Orthorhombic Li2VSeS from first principles

Li2VSeS was modelled from Li2VSe2 (P-4m2; itself a randomly generated crystal) by rearranging the Li and V atoms into a pattern of space group Fmm2, then making a 2 + 2 superlattice of Se and S (001) planes ({001} on the underlying tetragonal axes).

VASP relaxed the cell in PBEsol, with PBE PAW potentials (Li_sv, S, V_sv, Se), a 520 eV cutoff, Gaussian smearing of 0.1 eV. A copy was also relaxed with the machine-learned potential SevenNet-l3i5.

Computing times, on virtual CPUs of a shared server
Method | k-points | One run
PBEsol (VASP) | 6×6×3 | 8.6 min on 16 CPUs
SCAN (VASP) | 6×6×3 | 54 min on 16 CPUs
SevenNet-l3i5 | n/a | 1 s on 1 CPU
One run is the wall time to compute the 20-atom cell from scratch, at fixed geometry with those k-points, plus any analysis of its bands, orbitals and charges, which differs between methods.

The formation energy's elemental references include the S8 molecule. The spins were started parallel, and another order may lie lower. The k-mesh alone can make changes of about 3% in the density of states, so its trend here is hardly resolved.

data_Li2VSeS
_symmetry_space_group_name_H-M 'Cmm2'
_symmetry_Int_Tables_number 35
_cell_length_a 7.829
_cell_length_b 8.251
_cell_length_c 11.301
_cell_angle_alpha 90
_cell_angle_beta 90
_cell_angle_gamma 90
loop_
_atom_site_label
_atom_site_fract_x
_atom_site_fract_y
_atom_site_fract_z
Li1 0 0.5 0.7381
Li2 0 0 0.2431
V1 0 0 0.7486
V2 0 0.5 0.2486
Li3 0 0.5 0.5124
Li4 0 0 0.9963
V3 0 0.5 0.9821
V4 0 0 0.5159
Li5 0.25 0.25 0.7546
Li6 0.25 0.25 0.2557
S1 0.2471 0 0.8644
Se1 0.2471 0 0.3816
S2 0 0.232 0.6326
Se2 0 0.2609 0.1185

Formation energy (eV/atom): PBEsol gives −0.811, SevenNet-l3i5 gives −0.862
Spin moment per atom (μB): PBEsol gives 0.49
Volume per atom (Å³): PBEsol gives 18.25, SevenNet-l3i5 gives 19.17
Bulk modulus (GPa): SevenNet-l3i5 gives 40

It has no band gap in PBEsol, and the states at the Fermi level are mainly V d.

At 0 K, SevenNet-l3i5 finds no imaginary vibration in a supercell of 80 atoms.